Relaxed point defects in SnSbRb (P63mc)

Each is one defect in a periodic cell, named by the atoms that it adds and removes. Nearby atoms may have rearranged, and its site needn't be the most stable one. Unless it was free, the lattice is the bulk crystal's, which may come from another functional.

Sb in place of one Rb atom (Rb17Sb19Sn18, charge -2), relaxed in r2SCAN+rVV10:
54
Lattice="13.259 0 0 6.6295 11.4826 0 0 0 13.5387" pbc="T T T"
Sn 4.411 0.025 0.02
Sn 8.815 0.039 0.017
Sn 13.225 0.086 0.008
Sb 6.636 6.359 1.298
Sb 4.462 2.564 1.433
Sb 8.827 2.573 1.425
Sb 11.067 6.438 1.417
Sb 15.466 6.41 1.406
Sb 8.83 10.19 1.379
Sb 13.25 10.226 1.417
Sb 17.645 10.179 1.383
Sb 13.236 2.582 1.467
Rb 2.26 1.226 3.925
Rb 4.458 5.134 3.925
Rb 8.837 5.128 3.941
Rb 6.614 8.878 3.934
Rb 10.999 1.191 3.952
Rb 6.68 1.299 3.98
Rb 13.273 5.108 3.996
Rb 11.107 8.919 4.039
Rb 15.393 8.878 4.036
Sn 2.323 3.739 6.637
Sn 10.976 3.72 6.628
Sn 6.645 11.431 6.636
Sn 6.64 3.849 6.732
Sn 8.846 7.658 6.748
Sn 15.383 11.395 6.72
Sn 11.156 11.471 6.676
Sn 17.649 7.642 6.778
Sn 13.245 7.454 7.017
Sb 2.235 1.213 8.033
Sb 11.047 1.197 8.04
Sb 8.876 5.088 8.119
Sb 6.62 8.931 8.14
Sb 6.641 1.323 8.18
Sb 13.274 4.666 8.177
Sb 4.416 5.071 8.154
Sb 11.014 8.959 8.203
Sb 15.465 8.897 8.254
Rb 9.165 2.572 10.742
Sb 13.258 3.303 10.68
Rb 6.644 6.337 10.747
Rb 11.136 6.327 10.74
Rb 4.102 2.564 10.773
Rb 15.388 6.292 10.792
Rb 13.233 10.27 10.792
Rb 8.702 10.411 10.784
Rb 17.75 10.374 10.788
Sn 6.638 3.754 13.477
Sn 15.398 3.815 13.521
Sn 11.117 3.862 13.489
Sn 8.871 7.657 13.478
Sn 13.259 7.696 13.534
Sn 17.653 7.655 13.477

Sb in place of one Rb atom (Rb17Sb19Sn18, charge -4), relaxed in r2SCAN+rVV10:
54
Lattice="13.259 0 0 6.6295 11.4826 0 0 0 13.5387" pbc="T T T"
Sn 13.273 7.618 0.039
Sn 11.077 11.456 0.019
Sn 15.418 11.461 0.004
Sb 6.658 6.386 1.322
Sb 8.802 2.518 1.384
Sb 4.412 2.57 1.359
Sb 11.093 6.319 1.408
Sb 15.498 6.342 1.433
Sb 8.854 10.229 1.366
Sb 13.25 10.17 1.424
Sb 17.624 10.191 1.363
Sb 13.191 2.554 1.47
Rb 2.236 1.268 3.92
Rb 6.63 8.969 3.915
Rb 6.608 1.214 3.998
Rb 10.961 1.207 3.972
Rb 4.471 5.102 3.97
Rb 8.861 5.084 3.955
Rb 13.292 5.171 4.03
Rb 11.038 8.923 3.959
Rb 15.448 8.939 3.991
Sn 4.35 0.036 6.699
Sn 13.254 0.033 6.728
Sn 2.238 3.788 6.72
Sn 11.074 3.791 6.71
Sn 13.262 7.772 6.71
Sn 8.851 0.022 6.772
Sn 6.641 3.796 6.763
Sn 8.82 7.664 6.751
Sn 17.676 7.666 6.777
Sb 13.269 5.137 8.03
Sb 6.585 1.237 8.149
Sb 8.863 5.089 8.13
Sb 2.093 1.306 8.225
Sb 4.427 5.089 8.156
Sb 15.477 8.947 8.194
Sb 6.625 8.959 8.165
Sb 11.007 8.963 8.161
Sb 11.249 1.386 8.342
Rb 8.931 2.478 10.717
Rb 11.198 6.167 10.741
Rb 4.196 2.518 10.787
Rb 15.325 6.163 10.75
Rb 6.663 6.379 10.776
Rb 13.232 10.162 10.787
Rb 17.706 10.32 10.802
Rb 8.736 10.36 10.833
Sb 13.057 2.331 10.909
Sn 11.132 3.673 13.328
Sn 13.203 0.192 13.353
Sn 15.291 3.734 13.446
Sn 6.632 3.789 13.491
Sn 17.634 7.645 13.513
Sn 8.938 7.66 13.524

Sb in place of one Rb atom (Rb17Sb19Sn18, charge +1, atomic moments summing to 0.5 μB), loosely relaxed in r2SCAN+rVV10:
54
Lattice="13.259 0 0 6.6295 11.4826 0 0 0 13.5387" pbc="T T T"
Sn 13.175 0.034 0.014
Sb 4.31 2.55 1.214
Sb 11.028 6.294 1.23
Sb 8.776 2.495 1.286
Sb 15.398 6.33 1.262
Sb 6.612 6.359 1.342
Sb 17.597 10.15 1.395
Sb 8.814 10.165 1.351
Sb 13.222 10.169 1.436
Sb 13.23 2.485 1.535
Rb 6.632 1.311 3.93
Rb 4.41 5.118 3.924
Rb 8.854 5.072 3.933
Rb 11.04 8.805 3.945
Rb 2.289 1.2 4.004
Rb 10.987 1.219 4.005
Rb 13.259 5.122 4.001
Rb 6.624 8.943 3.976
Rb 15.411 8.898 4.1
Sn 2.295 3.805 6.715
Sn 6.658 3.845 6.723
Sn 4.444 7.663 6.739
Sn 8.851 7.653 6.727
Sn 11.213 11.406 6.676
Sn 0.031 0.042 6.773
Sn 11.07 3.811 6.793
Sn 8.964 0.123 6.985
Sn 13.248 7.536 7.006
Sb 2.35 1.225 8.035
Sb 4.453 5.113 8.142
Sb 6.649 8.945 8.135
Sb 6.638 1.333 8.19
Sb 8.847 5.118 8.151
Sb 11.003 8.941 8.201
Sb 15.504 8.935 8.182
Sb 13.339 4.822 8.293
Sb 11.283 1.418 8.391
Rb 4.255 2.554 10.737
Rb 11.054 6.325 10.74
Rb 6.615 6.395 10.714
Rb 15.451 6.362 10.742
Rb 13.229 10.219 10.707
Rb 8.851 2.553 10.776
Rb 17.711 10.241 10.771
Rb 8.689 10.404 10.769
Sb 13.078 2.958 10.904
Sn 15.193 3.745 13.428
Sn 6.569 3.827 13.437
Sn 8.793 7.64 13.437
Sn 11.148 3.649 13.49
Sn 17.652 7.624 13.474
Sn 13.21 7.692 13.453
Sn 11.042 11.403 13.497
Sn 15.395 11.389 13.507

Sb in place of one Rb atom (Rb17Sb19Sn18, charge -1, atomic moments summing to 0.5 μB), relaxed in r2SCAN+rVV10:
54
Lattice="13.259 0 0 6.6295 11.4826 0 0 0 13.5387" pbc="T T T"
Sn 13.215 0.005 0.031
Sn 11.057 11.429 0.002
Sn 15.438 11.471 0.019
Sb 4.398 2.551 1.304
Sb 6.637 6.335 1.332
Sb 11.061 6.367 1.336
Sb 15.44 6.367 1.305
Sb 8.785 2.544 1.39
Sb 8.842 10.179 1.413
Sb 13.259 10.186 1.439
Sb 17.625 10.157 1.433
Sb 13.163 2.534 1.451
Rb 2.239 1.256 3.923
Rb 6.605 1.29 3.946
Rb 4.43 5.1 3.917
Rb 10.982 1.213 3.977
Rb 8.871 5.098 3.956
Rb 13.267 5.101 3.975
Rb 6.629 8.883 3.96
Rb 11.091 8.865 4.025
Rb 15.406 8.843 4.056
Sn 2.283 3.78 6.7
Sn 11.048 3.761 6.72
Sn 6.647 3.852 6.718
Sn 8.854 7.654 6.744
Sn 6.653 11.452 6.659
Sn 11.132 11.462 6.661
Sn 15.427 11.469 6.716
Sn 4.418 7.63 6.758
Sn 13.252 7.489 6.976
Sb 2.257 1.218 8.045
Sb 11.07 1.218 8.087
Sb 6.627 1.317 8.147
Sb 8.87 5.094 8.131
Sb 6.631 8.934 8.132
Sb 4.435 5.078 8.16
Sb 15.48 8.936 8.181
Sb 11.022 8.965 8.187
Sb 13.313 4.778 8.275
Rb 9.014 2.522 10.732
Rb 6.657 6.367 10.735
Rb 11.087 6.376 10.735
Rb 13.251 10.262 10.746
Rb 4.197 2.536 10.771
Rb 15.493 6.457 10.776
Rb 17.747 10.337 10.787
Rb 8.711 10.395 10.782
Sb 13.489 3.511 11.001
Sn 6.626 3.774 13.447
Sn 11.082 3.802 13.422
Sn 15.28 3.779 13.489
Sn 4.429 7.655 13.498
Sn 8.841 7.659 13.493
Sn 13.231 7.698 13.483

Sb in place of one Rb atom (Rb17Sb19Sn18, charge -3, atomic moments summing to 0.5 μB), loosely relaxed in r2SCAN+rVV10:
54
Lattice="13.259 0 0 6.6295 11.4826 0 0 0 13.5387" pbc="T T T"
Sn 13.241 7.622 0.02
Sn 11.061 11.455 0.028
Sb 6.645 6.387 1.314
Sb 17.628 10.202 1.344
Sb 8.778 2.509 1.409
Sb 4.427 2.557 1.389
Sb 11.07 6.352 1.436
Sb 15.488 6.371 1.4
Sb 8.855 10.218 1.4
Sb 13.248 10.166 1.423
Sb 13.198 2.59 1.483
Rb 2.247 1.267 3.935
Rb 8.831 5.099 3.94
Rb 6.624 8.949 3.916
Rb 6.631 1.209 4.016
Rb 10.993 1.243 3.964
Rb 4.472 5.112 3.964
Rb 13.314 5.203 4.009
Rb 11.037 8.918 3.97
Rb 15.482 8.962 4.011
Sn 0.032 0.007 6.688
Sn 2.257 3.808 6.688
Sn 11.083 3.865 6.656
Sn 8.816 7.66 6.735
Sn 13.264 7.765 6.72
Sn 11.051 11.472 6.697
Sn 8.89 0.043 6.838
Sn 6.646 3.805 6.759
Sn 17.677 7.665 6.775
Sb 13.286 5.133 8.021
Sb 2.179 1.274 8.123
Sb 8.871 5.09 8.12
Sb 6.605 1.264 8.18
Sb 4.432 5.091 8.159
Sb 11.005 8.934 8.171
Sb 15.48 8.941 8.208
Sb 6.626 8.96 8.153
Sb 11.287 1.419 8.271
Rb 8.949 2.485 10.735
Rb 11.194 6.119 10.745
Rb 4.183 2.511 10.783
Rb 15.33 6.167 10.757
Rb 6.675 6.375 10.757
Rb 13.213 10.162 10.788
Rb 17.694 10.292 10.782
Rb 8.7 10.391 10.822
Sb 12.791 2.112 10.901
Sn 13.199 0.169 13.426
Sn 11.061 3.722 13.426
Sn 6.622 3.789 13.488
Sn 15.353 3.761 13.516
Sn 17.646 7.648 13.479
Sn 8.922 7.669 13.519
Sn 15.41 11.468 13.526

Rb in place of one Sb atom (Rb19Sb17Sn18, charge +2), relaxed in r2SCAN+rVV10:
54
Lattice="13.259 0 0 6.6295 11.4826 0 0 0 13.5387" pbc="T T T"
Sn 6.385 3.871 0.047
Sn 8.679 7.75 0.071
Sn 17.696 7.766 0.118
Rb 13.654 2.053 1.186
Sb 8.842 2.588 1.298
Sb 15.42 6.323 1.44
Sb 11.017 6.381 1.353
Sb 13.264 10.217 1.365
Sb 6.568 6.376 1.512
Sb 8.835 10.29 1.506
Sb 17.69 10.403 1.475
Sb 4.314 2.452 1.556
Rb 6.686 1.274 4.003
Rb 8.825 5.114 4.01
Rb 11.072 8.936 3.99
Rb 15.483 8.944 3.984
Rb 6.607 8.964 4.02
Rb 10.901 1.352 4.141
Rb 4.393 5.091 4.063
Rb 13.193 5.189 4.073
Rb 2.345 1.194 4.291
Sn 8.852 0.009 6.745
Sn 8.844 7.681 6.732
Sn 13.273 7.654 6.709
Sn 17.687 7.673 6.716
Sn 13.221 0.044 6.762
Sn 6.629 3.833 6.76
Sn 11.01 3.901 6.805
Sn 15.423 3.877 6.785
Sn 11.111 11.471 6.795
Sb 2.21 1.289 8.126
Sb 4.41 5.134 8.132
Sb 11.089 8.903 8.12
Sb 15.453 8.934 8.092
Sb 6.625 8.955 8.125
Sb 6.68 1.273 8.156
Sb 11.024 1.332 8.165
Sb 8.785 5.164 8.183
Sb 13.226 5.153 8.186
Rb 4.468 2.48 10.597
Rb 8.965 10.181 10.59
Rb 17.552 10.212 10.594
Rb 13.275 2.562 10.693
Rb 15.459 6.479 10.682
Rb 13.256 10.185 10.73
Rb 8.759 2.594 10.755
Rb 6.535 6.457 10.806
Rb 10.986 6.461 10.754
Sn 6.644 10.339 13.185
Sn 2.912 4.173 13.299
Sn 10.873 3.97 13.45
Sn 13.261 7.643 13.507
Sn 11.028 11.478 13.509
Sn 15.471 11.477 13.461

Rb in place of one Sb atom (Rb19Sb17Sn18, charge -2), relaxed in r2SCAN+rVV10:
54
Lattice="13.259 0 0 6.6295 11.4826 0 0 0 13.5387" pbc="T T T"
Sn 4.322 0.063 0.032
Sn 13.18 7.571 0.02
Sn 8.899 0.01 0.096
Sn 6.751 3.775 0.117
Sn 17.602 7.608 0.09
Sn 8.867 7.714 0.157
Rb 13.749 2.792 0.987
Sb 13.211 10.194 1.348
Sb 6.637 6.387 1.416
Sb 4.266 2.546 1.472
Sb 8.974 2.515 1.544
Sb 15.265 6.231 1.45
Sb 11.068 6.265 1.46
Sb 17.736 10.245 1.501
Sb 8.767 10.326 1.452
Rb 6.616 1.28 3.877
Rb 4.37 5.119 3.906
Rb 11.014 8.904 3.859
Rb 15.462 8.915 3.854
Rb 8.793 5.107 3.984
Rb 6.647 8.898 3.972
Rb 2.301 1.186 4.148
Rb 11.128 1.269 4.055
Rb 13.181 5.19 4.162
Sn 8.868 0.018 6.66
Sn 6.561 3.823 6.71
Sn 17.646 7.638 6.702
Sn 8.857 7.672 6.733
Sn 13.238 7.687 6.73
Sn 11.074 11.441 6.734
Sn 10.981 3.832 6.785
Sn 15.437 3.822 6.785
Sn 6.632 11.44 6.774
Sb 6.66 1.236 8.095
Sb 15.44 8.986 8.095
Sb 2.223 1.243 8.164
Sb 11.045 1.255 8.158
Sb 4.388 5.119 8.17
Sb 8.739 5.124 8.153
Sb 13.203 5.122 8.17
Sb 6.602 8.87 8.153
Sb 11.062 8.933 8.18
Rb 4.52 2.433 10.677
Rb 8.77 2.474 10.71
Rb 15.356 6.522 10.687
Rb 17.58 10.141 10.746
Rb 13.264 2.534 10.822
Rb 10.932 6.426 10.772
Rb 8.86 10.128 10.764
Rb 13.248 10.215 10.908
Rb 6.558 6.348 11.022
Sn 3.339 4.495 13.082
Sn 6.575 10.883 13.242
Sn 10.513 4.052 13.252

Rb in place of one Sb atom (Rb19Sb17Sn18, charge +1, atomic moments summing to 0.5 μB), loosely relaxed in r2SCAN+rVV10:
54
Lattice="13.259 0 0 6.6295 11.4826 0 0 0 13.5387" pbc="T T T"
Sn 8.753 7.713 0.047
Sn 6.416 3.855 0.063
Sn 17.663 7.78 0.122
Rb 13.642 2.062 1.162
Sb 8.865 2.602 1.342
Sb 11.063 6.365 1.397
Sb 13.264 10.222 1.362
Sb 4.308 2.46 1.548
Sb 15.39 6.314 1.459
Sb 6.58 6.4 1.47
Sb 8.843 10.251 1.477
Sb 17.678 10.394 1.472
Rb 6.685 1.284 3.983
Rb 4.402 5.105 4.027
Rb 8.827 5.138 3.986
Rb 11.084 8.923 3.97
Rb 15.476 8.936 3.965
Rb 6.61 8.963 4.005
Rb 10.903 1.347 4.13
Rb 13.187 5.161 4.085
Rb 2.351 1.17 4.265
Sn 8.846 0.009 6.742
Sn 6.626 3.836 6.747
Sn 13.27 7.649 6.711
Sn 8.849 7.692 6.719
Sn 17.686 7.674 6.706
Sn 13.217 0.045 6.764
Sn 10.999 3.902 6.797
Sn 15.434 3.869 6.774
Sn 11.115 11.466 6.787
Sb 2.212 1.287 8.129
Sb 4.411 5.139 8.134
Sb 11.091 8.906 8.134
Sb 15.455 8.933 8.096
Sb 6.624 8.953 8.124
Sb 6.676 1.279 8.161
Sb 11.015 1.334 8.164
Sb 13.229 5.14 8.184
Sb 8.777 5.177 8.18
Rb 4.464 2.489 10.614
Rb 8.953 10.183 10.607
Rb 17.547 10.223 10.612
Rb 13.266 2.543 10.724
Rb 15.449 6.484 10.698
Rb 8.754 2.612 10.775
Rb 10.994 6.447 10.776
Rb 13.264 10.192 10.766
Rb 6.525 6.469 10.852
Sn 6.632 10.336 13.17
Sn 2.905 4.184 13.293
Sn 10.841 3.978 13.405
Sn 4.39 0.003 13.518
Sn 8.845 0.027 13.488
Sn 13.258 7.634 13.52

Rb in place of one Sb atom (Rb19Sb17Sn18, charge -1, atomic moments summing to 0.5 μB), relaxed in r2SCAN+rVV10:
54
Lattice="13.259 0 0 6.6295 11.4826 0 0 0 13.5387" pbc="T T T"
Sn 4.338 0.039 0.021
Sn 8.886 0.021 0.034
Sn 13.255 7.589 0.01
Sn 6.8 3.778 0.14
Sn 8.888 7.672 0.137
Sn 17.715 7.785 0.14
Rb 13.286 2.643 1.068
Sb 13.24 10.209 1.345
Sb 11.144 6.257 1.441
Sb 8.771 10.315 1.446
Sb 4.255 2.536 1.462
Sb 9.042 2.505 1.511
Sb 15.344 6.249 1.468
Sb 6.657 6.386 1.47
Sb 17.717 10.349 1.513
Rb 6.622 1.305 3.881
Rb 11.028 8.915 3.864
Rb 15.449 8.905 3.888
Rb 4.405 5.109 3.963
Rb 8.854 5.115 3.981
Rb 6.638 8.924 3.985
Rb 2.229 1.227 4.154
Rb 11.059 1.267 4.187
Rb 13.23 5.121 4.198
Sn 6.62 3.848 6.706
Sn 8.859 7.672 6.716
Sn 13.241 7.663 6.719
Sn 17.665 7.656 6.716
Sn 11.065 11.475 6.699
Sn 15.466 11.475 6.693
Sn 2.224 3.819 6.781
Sn 11.021 3.835 6.8
Sn 6.647 11.456 6.791
Sb 6.635 1.258 8.079
Sb 11.069 8.959 8.123
Sb 15.428 8.95 8.097
Sb 2.239 1.255 8.178
Sb 11.036 1.252 8.162
Sb 4.433 5.122 8.164
Sb 8.794 5.14 8.162
Sb 13.257 5.11 8.171
Sb 6.628 8.884 8.162
Rb 4.562 2.478 10.701
Rb 8.742 2.463 10.663
Rb 11.036 6.495 10.703
Rb 15.462 6.528 10.7
Rb 8.918 10.121 10.728
Rb 17.56 10.133 10.682
Rb 13.234 2.511 10.812
Rb 13.246 10.22 10.85
Rb 6.623 6.371 11.032
Sn 10.315 4.209 13.146
Sn 2.887 4.22 13.174
Sn 6.584 10.706 13.176

Rb in place of one Sn atom (Rb19Sb18Sn17, charge -1), relaxed in r2SCAN+rVV10:
54
Lattice="13.259 0 0 6.6295 11.4826 0 0 0 13.5387" pbc="T T T"
Sn 11.148 3.786 0.03
Sn 8.863 7.753 0.034
Sn 17.679 7.773 0.023
Sn 15.552 11.431 0.012
Sb 4.414 2.549 1.328
Sb 15.512 6.345 1.313
Sb 13.248 10.255 1.305
Sb 8.857 2.547 1.355
Sb 6.636 6.412 1.365
Sb 11.031 6.354 1.354
Sb 13.29 2.621 1.51
Sb 8.932 10.202 1.498
Sb 17.533 10.144 1.603
Rb 6.636 1.274 3.932
Rb 4.432 5.103 3.94
Rb 11.107 8.898 3.95
Rb 6.652 8.969 3.939
Rb 2.231 1.285 3.963
Rb 11.075 1.29 3.956
Rb 8.845 5.104 3.951
Rb 13.279 5.158 3.963
Rb 15.354 8.86 3.982
Sn 13.244 7.647 6.675
Sn 0.009 0.016 6.772
Sn 4.43 0.025 6.771
Sn 8.845 0.032 6.761
Sn 2.235 3.83 6.777
Sn 6.636 3.83 6.774
Sn 11.043 3.835 6.773
Sn 4.45 7.651 6.756
Sn 8.828 7.651 6.766
Sb 13.26 5.158 8.134
Sb 11.086 8.909 8.122
Sb 15.425 8.908 8.09
Sb 2.208 1.278 8.209
Sb 6.637 1.288 8.203
Sb 11.061 1.283 8.205
Sb 4.434 5.114 8.202
Sb 8.835 5.108 8.201
Sb 6.633 8.954 8.201
Rb 17.454 10.085 10.609
Rb 13.257 2.766 10.663
Rb 9.028 10.081 10.666
Rb 4.419 2.559 10.83
Rb 8.849 2.558 10.849
Rb 11.029 6.361 10.842
Rb 15.484 6.379 10.824
Rb 13.264 10.207 10.811
Rb 6.636 6.395 10.851
Rb 19.779 11.41 12.94
Sn 6.641 3.846 13.52
Sn 15.39 3.786 13.525
Sn 13.256 7.642 13.533
Sn 10.982 11.443 13.509

Sn in place of one Rb atom (Rb17Sb18Sn19, charge +1), relaxed in r2SCAN+rVV10:
54
Lattice="13.259 0 0 6.6295 11.4826 0 0 0 13.5387" pbc="T T T"
Sb 4.375 2.548 1.271
Sb 8.862 2.54 1.299
Sb 11.05 6.333 1.279
Sb 15.44 6.317 1.252
Sb 8.816 10.224 1.287
Sb 17.679 10.229 1.292
Sb 6.625 6.374 1.357
Sb 13.255 10.19 1.435
Sb 13.257 2.548 1.478
Rb 4.414 5.106 3.941
Rb 8.856 5.099 3.949
Rb 6.639 8.95 3.949
Rb 2.25 1.254 3.989
Rb 6.623 1.304 3.994
Rb 11.023 1.259 3.993
Rb 13.259 5.141 3.981
Rb 11.03 8.912 3.997
Rb 15.507 8.897 3.98
Sn 6.635 3.853 6.734
Sn 4.445 7.672 6.725
Sn 8.847 7.673 6.732
Sn 13.259 0.024 6.779
Sn 2.229 3.846 6.774
Sn 11.059 3.827 6.785
Sn 4.353 0.075 6.919
Sn 8.883 0.053 6.877
Sn 13.283 7.557 6.902
Sb 8.833 5.128 8.146
Sb 6.635 1.335 8.198
Sb 4.435 5.134 8.154
Sb 6.64 8.94 8.151
Sb 11.046 8.924 8.174
Sb 15.502 8.923 8.17
Sb 2.067 1.382 8.302
Sb 11.163 1.35 8.287
Sb 13.271 4.92 8.309
Rb 6.626 6.379 10.727
Rb 8.823 10.238 10.749
Rb 13.261 10.206 10.707
Rb 4.398 2.558 10.758
Rb 8.877 2.562 10.764
Sn 13.291 2.558 10.767
Rb 11.062 6.332 10.754
Rb 15.455 6.356 10.75
Rb 17.7 10.235 10.751
Sn 13.24 0.146 13.446
Sn 11.163 3.724 13.444
Sn 15.32 3.718 13.414
Sn 6.625 3.833 13.464
Sn 4.425 7.636 13.463
Sn 8.818 7.638 13.457
Sn 13.237 7.697 13.469
Sn 11.088 11.437 13.49
Sn 15.412 11.447 13.487

Sb in place of one Sn atom (Rb40Sb41Sn39, charge +1), relaxed in r2SCAN+rVV10:
120
Lattice="8.8393 -15.3101 0 -11.0491 -3.8275 -13.5387 11.0491 -3.8275 -13.5387" pbc="T T T"
Sb -0.003 -7.658 -26.996
Rb 6.609 -21.68 -23.05
Rb 4.411 -17.853 -23.076
Rb 2.214 -14.05 -23.077
Rb 6.628 -14.036 -23.083
Rb -0.002 -10.234 -23.051
Rb 11.066 -21.682 -23.049
Rb 8.839 -17.84 -23.047
Rb 4.439 -10.221 -23.046
Sn 6.632 -19.14 -20.336
Sn 11.045 -19.141 -20.338
Sn 4.419 -15.312 -20.334
Sn 8.84 -15.31 -20.332
Sn 2.209 -11.482 -20.337
Sn 6.627 -11.486 -20.335
Sn -0.001 -7.658 -20.347
Sn 4.421 -7.658 -20.333
Sb 4.424 -17.866 -18.933
Sb 8.841 -17.864 -18.931
Sb 13.256 -17.865 -18.936
Sb 2.21 -14.032 -18.934
Sb 6.63 -14.036 -18.931
Sb 11.051 -14.034 -18.933
Sb 0 -10.204 -18.934
Sb 4.418 -10.21 -18.931
Sb 8.838 -10.211 -18.934
Sb -2.205 -6.384 -18.935
Sb 2.207 -6.384 -18.936
Sb 6.632 -6.381 -18.929
Rb 2.23 -16.575 -16.351
Rb 15.446 -16.576 -16.355
Rb 11.047 -8.962 -16.356
Rb 6.63 -16.588 -16.326
Rb 11.045 -16.588 -16.327
Rb 4.422 -12.76 -16.324
Rb 8.836 -12.767 -16.328
Rb 13.256 -12.764 -16.327
Rb 0.002 -12.748 -16.335
Rb -2.204 -8.93 -16.332
Rb 2.204 -8.933 -16.328
Rb 6.621 -8.939 -16.337
Rb -4.409 -5.11 -16.336
Rb -0.001 -5.108 -16.324
Rb 4.408 -5.11 -16.337
Rb 8.832 -5.111 -16.337
Sn 2.228 -19.102 -13.587
Sn 6.621 -19.131 -13.565
Sn 11.055 -19.131 -13.565
Sn 15.451 -19.105 -13.587
Sn 0.035 -15.311 -13.589
Sn 4.426 -15.299 -13.568
Sn 8.837 -15.309 -13.57
Sn 13.254 -15.309 -13.569
Sn -2.212 -11.479 -13.574
Sn 2.207 -11.489 -13.564
Sn 6.638 -11.471 -13.566
Sn 11.046 -11.488 -13.569
Sn -4.42 -7.656 -13.574
Sn -0.002 -7.654 -13.567
Sn 4.417 -7.657 -13.574
Sn 8.861 -7.684 -13.587
Sb -2.21 -16.565 -12.172
Sb 6.626 -16.583 -12.155
Sb 11.045 -16.583 -12.156
Sb -4.41 -12.772 -12.157
Sb -0.018 -12.775 -12.155
Sb 8.837 -12.761 -12.156
Sb 13.253 -12.762 -12.153
Sb 4.423 -12.747 -12.154
Sb -6.638 -8.915 -12.156
Sb -2.216 -8.932 -12.154
Sb 2.205 -8.935 -12.155
Sb 6.634 -8.908 -12.156
Sb -8.818 -5.115 -12.172
Sb -4.441 -5.109 -12.156
Sb -0.004 -5.103 -12.156
Sb 4.434 -5.11 -12.156
Sb 8.814 -5.116 -12.17
Sb 2.216 -16.577 -12.143
Sb 15.46 -16.583 -12.142
Sb 11.047 -8.941 -12.142
Rb 4.436 -17.861 -9.537
Rb 8.837 -17.864 -9.544
Rb 13.239 -17.862 -9.536
Rb 2.222 -14.02 -9.538
Rb 6.628 -14.039 -9.544
Rb 11.045 -14.038 -9.543
Rb 0.004 -10.203 -9.544
Rb 4.422 -10.208 -9.544
Rb 8.829 -10.228 -9.537
Rb -2.205 -6.378 -9.545
Rb 2.206 -6.378 -9.545
Rb 6.61 -6.391 -9.507
Sn 4.423 -15.31 -6.792
Sn 8.839 -15.312 -6.795
Sn 13.255 -15.311 -6.792
Sn 2.21 -11.483 -6.798
Sn 6.628 -11.489 -6.792
Sn 11.048 -11.489 -6.792
Sn 0 -7.656 -6.801
Sn 4.422 -7.655 -6.799
Sn 8.839 -7.659 -6.795
Sn -2.207 -3.829 -6.792
Sn 2.206 -3.829 -6.792
Sn 6.627 -3.83 -6.795
Sb 6.636 -14.038 -5.38
Sb 11.047 -14.039 -5.381
Sb 4.421 -10.205 -5.395
Sb 8.84 -10.21 -5.391
Sb 2.214 -6.384 -5.396
Sb 6.634 -6.38 -5.393
Sb 4.419 -2.553 -5.39
Sb 0.001 -2.549 -5.383
Rb 8.839 -12.749 -2.796
Rb 6.628 -8.923 -2.795
Rb 4.429 -5.113 -2.796
Rb 2.218 -1.284 -2.797
Sn 6.591 -11.485 -0.05
Sn 2.187 -3.86 -0.05
Sn 4.414 -7.658 -0.021
